Relaxed structures: Sc6S2OSe6

Biaxial strain was applied to Sc6S2OSe6 in the (001) plane. Positive strain is tensile. Indices refer to the conventional cell of the ordered crystal (Imm2). The atoms and the rest of the lattice relaxed, so that the only stress is the imposed one.

Sc6S2OSe6 (Imm2), -1.2% biaxial strain in the (001) plane, relaxed in HSE06 (VASP):
{"group": "Imm2", "cell": {"a": 11.976, "b": 12.518, "c": 6.368}, "sites": [["O", "2a", 0, 0, 0.0893], ["S", "4d", 0, 0.3271, 0.2054], ["Sc", "4c", 0.1474, 0, 0.9983], ["Sc", "8e", 0.1639, 0.333, 0.0028], ["Se", "4c", 0.1828, 0.5, 0.7637], ["Se", "8e", 0.1659, 0.1682, 0.7557]]}

Sc6S2OSe6 (Imm2), -1.2% biaxial strain in the (001) plane, relaxed in PBEsol (VASP):
{"group": "Imm2", "cell": {"a": 11.829, "b": 12.259, "c": 6.052}, "sites": [["O", "2a", 0, 0, 0.1135], ["S", "4d", 0, 0.3245, 0.2304], ["Sc", "4c", 0.1472, 0, 0.0046], ["Sc", "8e", 0.1608, 0.3328, 0.0043], ["Se", "4c", 0.1683, 0.5, 0.7465], ["Se", "8e", 0.1577, 0.1673, 0.741]]}

Sc6S2OSe6 (Imm2), -1.2% biaxial strain in the (001) plane, relaxed in r2SCAN (VASP):
{"group": "Imm2", "cell": {"a": 11.964, "b": 12.462, "c": 6.22}, "sites": [["O", "2a", 0, 0, 0.1014], ["S", "4d", 0, 0.3264, 0.2183], ["Sc", "4c", 0.1473, 0, 0.0006], ["Sc", "8e", 0.1622, 0.3329, 0.0031], ["Se", "4c", 0.1761, 0.5, 0.7555], ["Se", "8e", 0.1625, 0.1677, 0.7489]]}

Sc6S2OSe6 (Imm2), -2.4% biaxial strain in the (001) plane, relaxed in HSE06 (VASP):
{"group": "Imm2", "cell": {"a": 11.83, "b": 12.366, "c": 6.467}, "sites": [["O", "2a", 0, 0, 0.091], ["S", "4d", 0, 0.3254, 0.205], ["Sc", "4c", 0.1487, 0, 0.9993], ["Sc", "8e", 0.1648, 0.3327, 0.0029], ["Se", "4c", 0.1809, 0.5, 0.7632], ["Se", "8e", 0.1646, 0.168, 0.7551]]}

Sc6S2OSe6 (Imm2), -2.4% biaxial strain in the (001) plane, relaxed in PBEsol (VASP):
{"group": "Imm2", "cell": {"a": 11.686, "b": 12.11, "c": 6.174}, "sites": [["O", "2a", 0, 0, 0.1131], ["S", "4d", 0, 0.3225, 0.2279], ["Sc", "4c", 0.1486, 0, 0.0048], ["Sc", "8e", 0.1619, 0.3325, 0.0043], ["Se", "4c", 0.1671, 0.5, 0.7477], ["Se", "8e", 0.1568, 0.1672, 0.7417]]}

Sc6S2OSe6 (Imm2), -2.4% biaxial strain in the (001) plane, relaxed in r2SCAN (VASP):
{"group": "Imm2", "cell": {"a": 11.819, "b": 12.31, "c": 6.333}, "sites": [["O", "2a", 0, 0, 0.1019], ["S", "4d", 0, 0.3246, 0.2167], ["Sc", "4c", 0.1486, 0, 0.0011], ["Sc", "8e", 0.1633, 0.3326, 0.0032], ["Se", "4c", 0.1748, 0.5, 0.756], ["Se", "8e", 0.1615, 0.1676, 0.749]]}

Sc6S2OSe6 (Imm2), -3.6% biaxial strain in the (001) plane, relaxed in HSE06 (VASP):
{"group": "Imm2", "cell": {"a": 11.685, "b": 12.214, "c": 6.563}, "sites": [["O", "2a", 0, 0, 0.0928], ["S", "4d", 0, 0.3236, 0.2045], ["Sc", "4c", 0.15, 0, 0.0002], ["Sc", "8e", 0.1658, 0.3323, 0.0029], ["Se", "4c", 0.1789, 0.5, 0.7628], ["Se", "8e", 0.1634, 0.1678, 0.7547]]}

Sc6S2OSe6 (Imm2), -3.6% biaxial strain in the (001) plane, relaxed in PBEsol (VASP):
{"group": "Imm2", "cell": {"a": 11.542, "b": 11.961, "c": 6.293}, "sites": [["O", "2a", 0, 0, 0.1128], ["S", "4d", 0, 0.3203, 0.2253], ["Sc", "4c", 0.15, 0, 0.0052], ["Sc", "8e", 0.1631, 0.3321, 0.0041], ["Se", "4c", 0.1659, 0.5, 0.7489], ["Se", "8e", 0.1559, 0.167, 0.7426]]}

Sc6S2OSe6 (Imm2), -3.6% biaxial strain in the (001) plane, relaxed in r2SCAN (VASP):
{"group": "Imm2", "cell": {"a": 11.674, "b": 12.159, "c": 6.442}, "sites": [["O", "2a", 0, 0, 0.1024], ["S", "4d", 0, 0.3228, 0.2152], ["Sc", "4c", 0.15, 0, 0.0017], ["Sc", "8e", 0.1643, 0.3322, 0.0031], ["Se", "4c", 0.1734, 0.5, 0.7564], ["Se", "8e", 0.1605, 0.1674, 0.7491]]}

Sc6S2OSe6 (Imm2), -3.6% biaxial strain in the (001) plane, other dimensions held, relaxed in HSE06 (VASP):
{"group": "Imm2", "cell": {"a": 11.685, "b": 12.214, "c": 6.269}, "sites": [["O", "2a", 0, 0, 0.1073], ["S", "4d", 0, 0.3234, 0.2229], ["Sc", "4c", 0.1487, 0, 0.003], ["Sc", "8e", 0.1624, 0.3324, 0.0033], ["Se", "4c", 0.1704, 0.5, 0.7522], ["Se", "8e", 0.159, 0.1674, 0.7453]]}

Sc6S2OSe6 (Imm2), -3.6% biaxial strain in the (001) plane, other dimensions held, relaxed in PBEsol (VASP):
{"group": "Imm2", "cell": {"a": 11.542, "b": 11.961, "c": 5.923}, "sites": [["O", "2a", 0, 0, 0.1343], ["S", "4d", 0, 0.3219, 0.2478], ["Sc", "4c", 0.1481, 0, 0.0107], ["Sc", "8e", 0.1594, 0.3325, 0.0042], ["Se", "4c", 0.1572, 0.5, 0.7338], ["Se", "8e", 0.1516, 0.1661, 0.7305]]}

Sc6S2OSe6 (Imm2), -3.6% biaxial strain in the (001) plane, other dimensions held, relaxed in r2SCAN (VASP):
{"group": "Imm2", "cell": {"a": 11.674, "b": 12.159, "c": 6.109}, "sites": [["O", "2a", 0, 0, 0.1206], ["S", "4d", 0, 0.3232, 0.2352], ["Sc", "4c", 0.1483, 0, 0.0059], ["Sc", "8e", 0.1607, 0.3325, 0.0032], ["Se", "4c", 0.1647, 0.5, 0.7438], ["Se", "8e", 0.1562, 0.1667, 0.7387]]}
